Relaxed structures from a DFT study of the aqueous equilibrium [MoO2(H3SiO4)(OH)(H2O)2] ⇌ [MoO3(H3SiO4)]⁻ + 2 H2O + H⁺; ligand, in any protonation state: silicate

They can include metastable forms and fragments. Learned potentials proposed many of the starting structures.

A dissolved species (8 H, 1 Mo, 9 O and 1 Si atoms, singlet), relaxed in B3LYP-D4 in a continuum of water:
19
pbc="F F F"
Mo -1.21 -0.18 1.528
O -0.998 0.764 -0.162
Si -0.116 0.969 -1.487
O -0.858 2.068 -2.436
O 1.364 1.477 -0.972
O -0.006 -0.508 -2.208
O 1.066 0.529 1.625
O -0.476 -1.339 2.873
O -2.682 -0.967 1.188
O -0.125 -1.862 0.215
O -1.629 1.125 2.539
H 0.578 -0.661 -2.967
H -0.479 2.307 -3.296
H 2.119 1.548 -1.575
H 1.437 0.886 0.788
H -0.395 -2.283 2.658
H 1.677 -0.165 1.919
H -0.043 -1.64 -0.74
H 0.776 -2.069 0.51

A dissolved species (6 H, 1 Mo, 8 O and 1 Si atoms, singlet), relaxed in B3LYP-D4 in a continuum of water:
16
pbc="F F F"
Mo -0.312 -1.943 0.537
O -0.506 -0.473 -0.629
Si -0.61 1.09 -1.056
O 0.424 1.85 -0.03
O -0.21 1.348 -2.615
O -2.167 1.529 -0.875
O 1.271 -0.248 1.527
O -1.144 -1.706 2.001
O 1.33 -2.857 0.762
O -1.173 -3.159 -0.278
H 0.64 2.789 -0.132
H 0.718 1.286 -2.888
H -2.472 2.379 -1.229
H 1.106 -0.138 2.477
H 1.113 0.637 1.13
H 1.992 -2.384 1.299

A dissolved species (4 H, 1 Mo, 7 O and 1 Si atoms, singlet), relaxed in B3LYP-D4 in a continuum of water:
13
pbc="F F F"
Mo -1.212 -0.284 -1.733
O 0.021 -0.067 -0.355
Si 0.595 -0.013 1.172
O -0.699 -0.2 2.143
O 1.263 1.436 1.516
O 1.686 -1.226 1.247
O -1.137 1.146 -2.936
O -0.909 -1.754 -2.524
O -2.785 -0.343 -1.096
H -0.604 -0.106 3.103
H 2.131 1.661 1.145
H 2.223 -1.334 2.048
H -0.572 1.083 -3.729

A dissolved species (8 H, 1 Mo, 9 O and 1 Si atoms, singlet), relaxed in B3LYP-D4 in a continuum of water:
19
pbc="F F F"
Mo -1.818 0.111 0.717
O -0.666 0.849 -0.668
Si 0.775 0.827 -1.374
O 1.023 -0.719 -1.885
O 0.758 1.894 -2.607
O 1.862 1.231 -0.205
O 0.197 0.561 1.919
O -2.021 -0.984 2.282
O -3.038 -0.522 -0.29
O -0.494 -1.805 0.177
O -2.47 1.549 1.353
H 2.817 1.149 -0.344
H 1.894 -1.015 -2.195
H 1.526 1.977 -3.193
H 0.977 0.8 1.371
H -1.981 -1.947 2.165
H 0.481 -0.169 2.492
H 0.087 -1.688 -0.607
H 0.092 -2.099 0.892

A dissolved species (8 H, 1 Mo, 9 O and 1 Si atoms, singlet), relaxed in B3LYP-D4 in a continuum of water:
19
pbc="F F F"
Mo 0.077 1.93 0.315
O 0.83 0.525 -0.802
Si 0.807 -1.03 -1.204
O -0.733 -1.358 -1.682
O 1.185 -1.871 0.161
O 1.897 -1.266 -2.394
O -1.809 0.458 0.139
O -0.644 2.864 -0.914
O -0.982 2.436 1.835
O 1.5 2.766 0.731
O 0.632 0.24 1.902
H 0.945 -2.804 0.261
H -0.994 -2.24 -1.987
H 2.174 -2.163 -2.637
H -1.719 -0.235 -0.551
H -2.009 -0.02 0.96
H -1.943 2.315 1.771
H 0.836 -0.643 1.522
H -0.05 0.096 2.576

A dissolved species (8 H, 1 Mo, 9 O and 1 Si atoms, singlet), relaxed in B3LYP-D4 in a continuum of water:
19
pbc="F F F"
Mo -1.603 -0.895 0.867
O -0.434 -0.117 -1.209
Si 1.198 0.078 -1.401
O 1.646 0.447 -2.917
O 1.886 -1.35 -1.061
O 1.541 1.28 -0.333
O -2.628 0.614 0.251
O -0.366 0.99 1.659
O -2.195 -1.129 2.444
O -2.33 -2.093 -0.097
O 0.177 -1.671 1.03
H 1.554 1.355 -3.245
H 1.449 -1.765 -0.28
H 0.691 -1.403 1.81
H 2.451 1.588 -0.203
H -2.416 1.465 0.668
H 0.035 0.824 2.527
H -1.039 0.549 -1.577
H 0.383 1.235 1.067

A dissolved species with 12 outer waters (32 H, 1 Mo, 21 O and 1 Si atoms, singlet), relaxed in B3LYP-D4 in a continuum of water:
55
pbc="F F F"
Mo -1.912 0.93 0.953
O -0.611 1.263 -0.447
Si 0.786 0.777 -1.103
O 0.624 -0.819 -1.512
O 1.067 1.725 -2.389
O 1.997 0.783 0.003
O 0.125 0.16 2.012
O -2.575 -0.179 2.388
O -3.334 1.171 0.042
O -1.624 -1.166 0.034
O -1.737 2.355 1.871
H 2.362 1.656 0.355
H 1.413 -1.382 -1.322
H 1.779 1.467 -3.052
H 0.953 0.297 1.503
H -2.754 -1.134 2.245
H 0.101 -0.784 2.231
H -0.792 -1.33 -0.461
H -1.841 -1.949 0.601
O 2.847 3.051 0.974
H 2.269 3.272 1.753
H 3.749 3.008 1.326
O 1.167 3.67 3.001
H 0.99 2.968 3.678
H 1.462 4.441 3.507
O 3.08 -1.694 -0.706
H 3.03 -0.891 -0.149
H 3.322 -2.423 -0.115
O -2.797 -2.89 1.668
H -2.384 -3.631 2.136
H -3.393 -3.285 0.977
O 2.922 1.031 -4.111
H 2.509 0.678 -4.914
H 3.456 0.279 -3.741
O -0.967 -1.916 -3.578
H -0.375 -1.545 -2.888
H -0.607 -2.796 -3.767
O 0.704 1.734 4.881
H -0.211 1.353 4.852
H 1.287 0.988 4.675
O -1.854 0.749 4.856
H -1.994 0.046 5.508
H -2.121 0.355 3.99
O 4.415 -0.968 -3.02
H 3.983 -1.293 -2.196
H 4.474 -1.746 -3.595
O -4.326 -3.717 -0.424
H -3.983 -3.11 -1.127
H -4.126 -4.611 -0.74
O -0.929 3.427 -3.333
H -0.585 3.838 -4.139
H -0.204 2.838 -3.027
O -3.351 -1.756 -2.105
H -2.607 -1.928 -2.726
H -2.885 -1.368 -1.336

A dissolved species with 12 outer waters (32 H, 1 Mo, 21 O and 1 Si atoms, singlet), relaxed in B3LYP-D4 in a continuum of water:
55
pbc="F F F"
Mo -1.942 0.84 0.197
O -0.615 0.536 -1.193
Si 0.857 -0.028 -1.533
O 0.899 -1.567 -0.941
O 1.12 -0.036 -3.153
O 1.959 0.93 -0.809
O -0.028 1.907 1.028
O -2.465 0.99 2.011
O -3.095 -0.303 -0.375
O -0.783 -0.951 1.122
O -2.514 2.365 -0.331
H 2.826 0.534 -0.504
H 1.751 -2.074 -1.014
H 0.398 -0.485 -3.688
H 0.808 1.688 0.568
H -2.605 0.19 2.607
H 0.158 1.9 1.999
H -0.096 -1.371 0.562
H -0.422 -0.875 2.041
O -2.836 -1.1 3.582
H -1.883 -1.225 3.765
H -3.069 -1.742 2.87
O -0.931 -1.276 -4.298
H -0.689 -1.975 -4.926
H -1.307 -1.75 -3.514
O -1.973 4.771 1.12
H -1.063 5.04 0.923
H -2.125 3.987 0.552
O -1.737 -2.443 -1.923
H -2.27 -1.789 -1.433
H -0.86 -2.4 -1.496
O 3.429 -1.561 -3.821
H 2.624 -1.011 -3.705
H 3.23 -2.142 -4.57
O 4.228 -0.269 -0.09
H 4.324 -0.36 0.87
H 4.052 -1.181 -0.421
O -2.139 3.262 3.495
H -2.04 3.918 2.769
H -2.38 2.44 3.005
O -3.686 -2.525 1.353
H -3.489 -1.817 0.705
H -3.126 -3.267 1.079
O 0.243 2.002 3.738
H -0.571 2.569 3.807
H 0.966 2.502 4.144
O -0.046 -0.723 3.71
H 0.114 0.243 3.84
H 0.739 -1.177 4.051
O 3.359 -2.591 -1.314
H 3.476 -2.371 -2.275
H 3.624 -3.516 -1.202
O 2.368 2.086 -4.489
H 3.307 1.849 -4.473
H 1.922 1.349 -4.019

A dissolved species with 12 outer waters (28 H, 1 Mo, 19 O and 1 Si atoms, singlet), relaxed in B3LYP-D4 in a continuum of water:
49
pbc="F F F"
Mo -1.036 -1.584 -1.719
O -0.598 -1.36 0.1
Si 0.34 -0.998 1.376
O -0.308 -1.694 2.693
O 0.333 0.633 1.615
O 1.849 -1.527 1.036
O -1.206 -0.11 -2.881
O 0.385 -2.284 -2.331
O -2.244 -2.758 -1.984
H 0.168 -1.558 3.552
H 0.808 1.203 0.942
H 2.492 -1.587 1.8
H -0.492 0.008 -3.61
O 1.437 2.067 -0.335
H 1.83 2.926 -0.12
H 0.616 2.259 -0.868
O -0.919 2.404 -1.594
H -1.056 1.553 -2.061
H -1.455 2.312 -0.777
O 0.802 1.54 4.21
H 0.649 1.318 3.263
H 1.588 2.108 4.212
O 3.39 -1.699 3.214
H 2.732 -1.475 3.915
H 4.071 -1.012 3.276
O 1.246 -1.059 4.831
H 1.123 -0.075 4.779
H 1.086 -1.313 5.752
O -2.123 1.71 0.834
H -2.687 2.122 1.506
H -1.317 1.392 1.299
O -2.984 -0.352 -0.742
H -2.714 0.405 -0.166
H -3.512 0.036 -1.476
O 0.58 0.171 -4.705
H 1.463 -0.127 -4.347
H 0.69 1.11 -4.917
O -3.881 0.602 -3.185
H -3.994 1.562 -3.25
H -2.918 0.451 -3.299
O 3.046 -0.07 -1.075
H 2.709 -0.7 -0.404
H 2.527 0.747 -0.902
O 2.897 -0.738 -3.693
H 3.688 -0.347 -4.093
H 2.954 -0.512 -2.726
O -4.02 -2.295 0.963
H -3.688 -1.596 0.355
H -4.345 -1.811 1.736

A dissolved species with 12 outer waters (28 H, 1 Mo, 19 O and 1 Si atoms, singlet), relaxed in B3LYP-D4 in a continuum of water:
49
pbc="F F F"
Mo -1.181 -0.115 -2.177
O -0.794 0.598 -0.486
Si 0.147 1.525 0.489
O -0.648 1.567 1.906
O 0.254 3.004 -0.182
O 1.647 0.889 0.613
O -0.06 0.26 -3.577
O -0.898 -1.785 -1.878
O -2.833 -0.03 -2.622
H -0.139 1.664 2.765
H 1.074 3.308 -0.674
H 1.734 -0.04 0.979
H 0.937 -0.093 -3.54
O 2.354 3.762 -1.594
H 2.847 2.908 -1.648
H 2.945 4.37 -1.124
O 1.725 -1.565 1.618
H 0.921 -2.041 1.262
H 2.484 -2.147 1.464
O 0.606 1.554 4.22
H 1.535 1.827 4.182
H 0.624 0.562 4.266
O -0.612 -2.613 0.864
H -1.149 -1.986 1.412
H -0.792 -2.364 -0.062
O 2.312 -0.552 -3.398
H 2.218 -1.376 -2.855
H 2.733 0.095 -2.778
O 0.421 -1.165 4.082
H -0.483 -1.202 3.713
H 0.992 -1.354 3.305
O -1.438 2.421 -2.408
H -0.863 2.846 -1.738
H -1.114 2.742 -3.264
O 1.779 -2.705 -1.783
H 0.825 -2.485 -1.762
H 2.093 -2.487 -0.891
O -1.959 -0.851 2.469
H -1.609 0.037 2.242
H -2.896 -0.858 2.151
O -4.492 -0.858 1.435
H -5.145 -1.382 1.922
H -4.458 -1.263 0.532
O -4.355 -1.918 -1.105
H -3.882 -1.274 -1.671
H -3.786 -2.704 -1.107
O 3.325 1.199 -1.543
H 2.801 1.016 -0.724
H 4.253 1.054 -1.3

A dissolved species (3 H, 1 Mo, 7 O and 1 Si atoms, charge -1, singlet), relaxed in B3LYP-D4 in a continuum of water:
12
pbc="F F F"
Mo -0.032 1.645 1.661
O -0.243 0.585 0.09
Si -0.04 -0.761 -0.785
O 0.022 -0.237 -2.337
O -1.228 -1.859 -0.542
O 1.288 -1.606 -0.339
O -1.441 1.5 2.663
O 0.181 3.309 1.211
O 1.355 1.111 2.555
H 0.125 -0.898 -3.039
H -2.138 -1.622 -0.773
H 2.151 -1.166 -0.366

A dissolved species (3 H, 1 Mo, 7 O and 1 Si atoms, charge -1, singlet), relaxed in B3LYP-D4 in a continuum of water:
12
pbc="F F F"
Mo 1.932 1.252 0.397
O 0.153 0.585 0.225
Si -0.919 -0.567 -0.156
O -0.942 -1.79 0.93
O -0.541 -1.357 -1.537
O -2.351 0.226 -0.248
O 2.416 1.215 2.064
O 3.021 0.271 -0.531
O 1.998 2.887 -0.183
H -1.131 -1.583 1.857
H -0.488 -0.853 -2.363
H -3.147 -0.287 -0.456

A dissolved species (3 H, 1 Mo, 7 O and 1 Si atoms, charge -1, singlet), relaxed in B3LYP-D4 in a continuum of water:
12
pbc="F F F"
Mo 1.808 -1.56 0.018
O 0.091 -0.761 0.258
Si -0.908 0.501 0.113
O -2.186 0.188 1.083
O -0.258 1.91 0.64
O -1.3 0.593 -1.477
O 1.713 -2.813 -1.179
O 2.35 -2.242 1.52
O 2.944 -0.359 -0.505
H -2.865 0.869 1.202
H 0.44 2.329 0.112
H -1.828 1.345 -1.786

A dissolved species (5 H, 1 Mo, 8 O and 1 Si atoms, charge -1, singlet), relaxed in B3LYP-D4 in a continuum of water:
15
pbc="F F F"
Mo -1.585 -0.512 -0.426
O -0.265 0.87 -0.028
Si 1.28 1.214 0.307
O 2.081 -0.187 0.584
O 1.863 2.056 -0.976
O 1.46 2.213 1.599
O -2.11 0.081 -1.947
O -2.264 -2.363 -0.625
O -2.734 -0.065 0.768
O 0.066 -1.65 -0.223
H 2.749 2.443 -0.914
H 1.325 1.839 2.482
H -3.233 -2.39 -0.676
H 1.495 -0.95 0.322
H -0.128 -2.6 -0.246

A dissolved species (3 H, 1 Mo, 7 O and 1 Si atoms, charge -1, singlet), relaxed in B3LYP-D4 in a continuum of water:
12
pbc="F F F"
Mo 0.491 -0.551 -1.444
O 0.089 1.008 -0.106
Si -0.263 0.055 1.162
O -0.021 -1.337 0.32
O -1.762 0.19 1.81
O 0.763 0.27 2.416
O -0.596 -1.46 -2.408
O 0.646 0.991 -2.593
O 2.06 -1.227 -1.576
H 0.429 0.185 3.321
H -2.529 0.027 1.241
H 0.693 1.849 -2.142

A dissolved species (3 H, 1 Mo, 7 O and 1 Si atoms, charge -1, singlet), relaxed in B3LYP-D4 in a continuum of water:
12
pbc="F F F"
Mo -0.491 1.561 0.464
O 1.969 -1.468 -0.169
Si 0.515 -0.819 -0.549
O -0.506 -0.521 0.679
O -0.222 -1.726 -1.697
O 0.712 0.768 -0.92
O -1.663 1.33 1.978
O 0.644 2.646 1.152
O -1.524 2.433 -0.59
H 2.09 -2.429 -0.219
H 0.314 -2.184 -2.362
H -1.837 0.409 2.233

A dissolved species (3 H, 1 Mo, 7 O and 1 Si atoms, charge -1, singlet), relaxed in B3LYP-D4 in a continuum of water:
12
pbc="F F F"
Mo 2.123 0.687 0.692
O 0.29 0.189 0.538
Si -0.999 -0.366 -0.269
O -1.282 -1.953 0.005
O -2.235 0.588 0.232
O -0.785 -0.341 -1.891
O 2.833 0.823 -0.885
O 2.246 2.216 1.506
O 2.982 -0.516 1.602
H -1.499 -2.239 0.905
H -3.122 0.417 -0.119
H -0.55 0.496 -2.317

A dissolved species (5 H, 1 Mo, 8 O and 1 Si atoms, charge -1, singlet), relaxed in B3LYP-D4 in a continuum of water:
15
pbc="F F F"
Mo 1.751 0.276 0.378
O -0.147 0.15 -0.033
Si -1.192 -1.021 -0.439
O -2.487 -1.114 0.562
O -0.469 -2.486 -0.316
O -1.682 -0.682 -1.97
O 2.124 -1.416 0.185
O 2.772 1.116 -0.748
O 2.173 0.669 2.016
O 0.763 2.662 0.485
H -3.186 -0.449 0.471
H 0.501 -2.438 -0.18
H -2.363 -1.243 -2.371
H 1.418 3.28 0.845
H 0.025 2.695 1.115

A dissolved species (3 H, 1 Mo, 7 O and 1 Si atoms, charge -1, singlet), relaxed in B3LYP-D4 in a continuum of water:
12
pbc="F F F"
Mo 1.56 0.267 1.674
O 0.666 0.292 -0.011
Si -0.628 -0.01 -0.938
O -0.221 -0.617 -2.4
O -1.345 1.438 -1.193
O -1.623 -1.107 -0.235
O 0.507 -0.402 2.879
O 2.991 -0.708 1.561
O 2.002 1.882 2.132
H 0.131 -1.518 -2.454
H -2.165 1.467 -1.709
H -1.873 -0.984 0.693

A dissolved species (3 H, 1 Mo, 7 O and 1 Si atoms, charge -1, singlet), relaxed in B3LYP-D4 in a continuum of water:
12
pbc="F F F"
Mo -0.212 -0.336 -2.305
O -0.001 0.344 -0.536
Si 0.063 0.2 1.074
O 1.114 1.365 1.549
O 0.508 -1.297 1.561
O -1.406 0.353 1.778
O 0.448 -1.937 -2.404
O 0.619 0.698 -3.425
O -1.896 -0.391 -2.72
H 1.29 1.466 2.497
H 1.37 -1.642 1.283
H -1.899 1.177 1.649

A dissolved species (3 H, 1 Mo, 7 O and 1 Si atoms, charge -1, singlet), relaxed in B3LYP-D4 in a continuum of water:
12
pbc="F F F"
Mo -1.067 2.03 -0.459
O 0.116 0.544 -0.305
Si 0.587 -0.905 0.238
O 0.668 -1.844 -1.104
O 2.008 -0.837 1.044
O -0.415 -1.511 1.381
O -1.787 2.048 -2.039
O -2.32 1.91 0.735
O -0.184 3.505 -0.217
H 2.798 -0.538 0.57
H 0.947 -2.767 -1.005
H -1.351 -1.635 1.16

A dissolved species (3 H, 1 Mo, 7 O and 1 Si atoms, charge -1, singlet), relaxed in B3LYP-D4 in a continuum of water:
12
pbc="F F F"
Mo 0.741 -1.035 -1.943
O 0.431 0.16 -0.49
Si -0.232 0.543 0.936
O -1.569 1.414 0.559
O 0.808 1.366 1.892
O -0.566 -0.769 1.854
O 2.449 -1.267 -2.158
O 0.067 -0.376 -3.401
O -0.006 -2.564 -1.611
H 1.159 2.213 1.578
H -2.116 1.758 1.282
H -1.165 -1.443 1.502

A dissolved species (3 H, 1 Mo, 7 O and 1 Si atoms, charge -1, singlet), relaxed in B3LYP-D4 in a continuum of water:
12
pbc="F F F"
Mo -1.405 1.836 -0.179
O -0.543 0.22 0.35
Si 0.609 -0.914 0.265
O 1.844 -0.374 1.192
O 1.048 -1.205 -1.287
O 0.118 -2.343 0.887
O -3.124 1.593 -0.214
O -0.861 2.302 -1.759
O -1.03 3.102 0.948
H 2.651 -0.907 1.25
H -0.553 -2.857 0.412
H 1.248 -0.453 -1.865

A dissolved species (3 H, 1 Mo, 7 O and 1 Si atoms, charge -1, singlet), relaxed in B3LYP-D4 in a continuum of water:
12
pbc="F F F"
Mo -1.423 0.078 1.856
O -0.607 0.101 0.134
Si 0.624 -0.076 -0.9
O 0.438 1.152 -1.971
O 0.633 -1.545 -1.619
O 2.084 -0.063 -0.161
O -2.404 -1.344 2.024
O -2.421 1.485 2.046
O -0.2 0.074 3.087
H 2.342 0.719 0.351
H 1.07 1.227 -2.701
H -0.136 -1.809 -2.146

A dissolved species (3 H, 1 Mo, 7 O and 1 Si atoms, charge -1, singlet), relaxed in B3LYP-D4 in a continuum of water:
12
pbc="F F F"
Mo 1.621 -1.147 -1.212
O 0.539 0.178 -0.367
Si -0.679 0.616 0.605
O -1.245 -0.635 1.495
O -1.807 1.258 -0.397
O -0.211 1.67 1.764
O 3.226 -1.106 -0.552
O 1.697 -0.836 -2.919
O 0.934 -2.717 -0.947
H -1.511 -1.447 1.039
H -2.624 1.604 -0.007
H 0.06 2.562 1.499

A dissolved species with 12 outer waters (27 H, 1 Mo, 19 O and 1 Si atoms, charge -1, singlet), relaxed in B3LYP-D4 in a continuum of water:
48
pbc="F F F"
Mo -0.457 2.073 0.37
O -0.437 0.773 -0.991
Si -0.531 -0.659 -1.757
O -0.367 -0.261 -3.349
O -1.945 -1.413 -1.575
O 0.687 -1.63 -1.255
O -1.836 1.83 1.391
O -0.526 3.669 -0.342
O 0.975 1.969 1.339
H -0.381 -0.966 -4.013
H -2.299 -1.713 -0.678
H 1.59 -1.21 -1.15
O 2.136 4.412 -0.794
H 1.17 4.275 -0.668
H 2.205 5.12 -1.452
O -2.956 -2.211 0.692
H -2.641 -3.138 0.823
H -2.546 -1.689 1.427
O 2.908 2.015 -2.012
H 2.289 1.992 -2.781
H 2.664 2.834 -1.523
O 3.019 -0.418 -0.913
H 3.794 -0.845 -1.308
H 2.986 0.504 -1.299
O 0.707 -1.852 2.646
H 1.44 -1.252 2.364
H 0.678 -2.547 1.952
O -1.756 -0.722 2.656
H -0.82 -1.057 2.639
H -1.74 0.184 2.282
O -2.862 5.168 -0.245
H -2.026 4.654 -0.303
H -2.753 5.884 -0.888
O -1.892 -4.75 0.964
H -2.152 -5.32 0.225
H -0.972 -4.455 0.752
O 0.577 -3.677 0.524
H 1.348 -4.244 0.375
H 0.611 -2.985 -0.183
O 1.109 1.952 -4.101
H 0.569 1.153 -3.902
H 1.517 1.771 -4.962
O -2.89 -0.911 5.154
H -2.484 -0.844 4.256
H -3.431 -1.714 5.118
O 2.691 -0.119 1.836
H 2.909 -0.311 0.896
H 2.12 0.678 1.765

A dissolved species with 12 outer waters (27 H, 1 Mo, 19 O and 1 Si atoms, charge -1, singlet), relaxed in B3LYP-D4 in a continuum of water:
48
pbc="F F F"
Mo -0.222 1.691 1.126
O -0.03 0.462 -0.296
Si 0.405 -1.049 -0.759
O -0.017 -1.177 -2.326
O -0.356 -2.151 0.184
O 2.009 -1.267 -0.584
O -1.868 1.751 1.66
O 0.275 3.285 0.613
O 0.783 1.163 2.444
H 0.316 -1.949 -2.873
H -1.348 -2.214 0.081
H 2.48 -0.833 0.196
O -4.293 -2.009 2.18
H -4.324 -2.837 2.683
H -3.652 -1.428 2.673
O 4.459 2.053 0.257
H 4.403 1.971 -0.707
H 3.892 2.836 0.48
O -2.489 -0.409 3.399
H -2.372 0.38 2.828
H -1.631 -0.888 3.303
O -1.518 5.387 0.335
H -0.87 4.654 0.431
H -0.977 6.19 0.345
O -2.988 -2.175 -0.163
H -3.501 -2.187 0.692
H -3.332 -2.91 -0.692
O 0 -1.587 2.95
H -0.104 -1.865 2.015
H 0.41 -0.702 2.888
O -1.666 0.78 -3.327
H -2.033 0.506 -4.181
H -1.048 0.057 -3.071
O 3.167 -0.053 1.432
H 3.66 0.7 1.018
H 2.412 0.373 1.888
O 2.859 4.13 1.018
H 1.922 3.864 0.859
H 2.978 4.946 0.509
O 3.366 -2.9 -2.334
H 2.975 -2.276 -1.676
H 4.034 -2.382 -2.808
O 1.029 -3.162 -3.728
H 1.923 -3.165 -3.299
H 0.645 -4.029 -3.527
O -3.537 0.39 -1.249
H -3.328 -0.504 -0.907
H -2.898 0.536 -1.98

A dissolved species with 12 outer waters (29 H, 1 Mo, 20 O and 1 Si atoms, charge -1, singlet), relaxed in B3LYP-D4 in a continuum of water:
51
pbc="F F F"
Mo 1.222 -1.32 0.077
O -0.482 -0.728 -0.554
Si -1.906 0.03 -0.509
O -3.087 -1.062 -0.262
O -2.214 0.847 -1.883
O -1.781 1.059 0.788
O 1.264 -2.971 -0.417
O 2.618 -0.573 -0.679
O 1.383 -1.331 1.807
O 0.984 1.38 0.73
H -4.036 -0.87 -0.523
H -1.464 1.316 -2.363
H -2.483 1.709 0.947
H 1.568 1.561 1.506
H 0.059 1.479 1.023
O 1.276 -4.741 2.609
H 1.136 -5.129 3.485
H 0.375 -4.698 2.208
O -0.965 -0.477 3.113
H -0.106 -0.778 2.748
H -1.275 0.175 2.455
O -0.222 1.983 -3.167
H -0.51 2.704 -3.748
H 0.414 2.398 -2.529
O -1.202 -4.625 1.401
H -1.741 -3.84 1.683
H -1.74 -5.395 1.636
O -5.566 -0.558 -1.04
H -5.391 0.098 -1.762
H -6.075 -0.074 -0.372
O -2.67 -2.461 2.145
H -2.071 -1.809 2.581
H -2.916 -2.021 1.303
O -4.703 1.116 -3.012
H -3.783 1.096 -2.656
H -4.981 2.042 -2.942
O 4.512 1.014 0.529
H 3.864 0.397 0.116
H 4.508 1.79 -0.079
O 4.165 -1.796 -2.588
H 4.787 -1.114 -2.88
H 3.61 -1.347 -1.908
O 1.495 3.021 -1.309
H 1.163 3.897 -1.06
H 1.296 2.435 -0.524
O 2.922 1.738 2.616
H 3.104 2.657 2.861
H 3.59 1.519 1.913
O 4.263 3.122 -1.276
H 3.276 3.144 -1.315
H 4.519 3.988 -0.925

A dissolved species with 12 outer waters (29 H, 1 Mo, 20 O and 1 Si atoms, charge -1, singlet), relaxed in B3LYP-D4 in a continuum of water:
51
pbc="F F F"
Mo 1.325 0.033 0.787
O -0.004 -0.565 -0.458
Si -1.363 -1.434 -0.635
O -2.062 -1.7 0.831
O -1.049 -2.905 -1.283
O -2.344 -0.583 -1.622
O 1.886 -1.527 1.335
O 2.752 0.806 0.177
O 0.732 0.82 2.235
O 0.312 2.092 -0.306
H -2.133 -0.922 1.443
H -0.368 -3.417 -0.762
H -3.21 -0.997 -1.898
H 0.643 2.948 0.077
H -0.671 2.094 -0.208
O 1.325 4.37 0.741
H 2.154 4.514 0.225
H 1.61 4.024 1.618
O 1.944 3.11 3.136
H 1.446 3.444 3.897
H 1.492 2.269 2.884
O -2.438 1.912 -0.104
H -2.466 1.525 0.797
H -2.575 1.151 -0.704
O 0.88 2.026 -2.968
H 0.607 2.066 -2.015
H 0.493 2.817 -3.373
O -2.029 0.557 2.324
H -1.061 0.697 2.445
H -2.429 0.622 3.204
O 3.506 2.239 -2.066
H 3.335 1.695 -1.265
H 2.637 2.215 -2.53
O 0.743 -3.97 0.432
H 1.23 -3.17 0.726
H 0.08 -4.115 1.147
O -3.335 -4.284 -2.054
H -2.476 -3.905 -1.755
H -3.653 -4.809 -1.304
O -4.592 -1.859 -2.308
H -4.249 -2.787 -2.266
H -4.838 -1.719 -3.236
O -1.384 -4.004 2.214
H -1.144 -3.765 3.122
H -1.684 -3.162 1.799
O 3.597 4.665 -0.815
H 3.498 5.365 -1.477
H 3.588 3.817 -1.331
O 4.234 -2.565 0.247
H 4.11 -3.526 0.273
H 3.403 -2.204 0.629
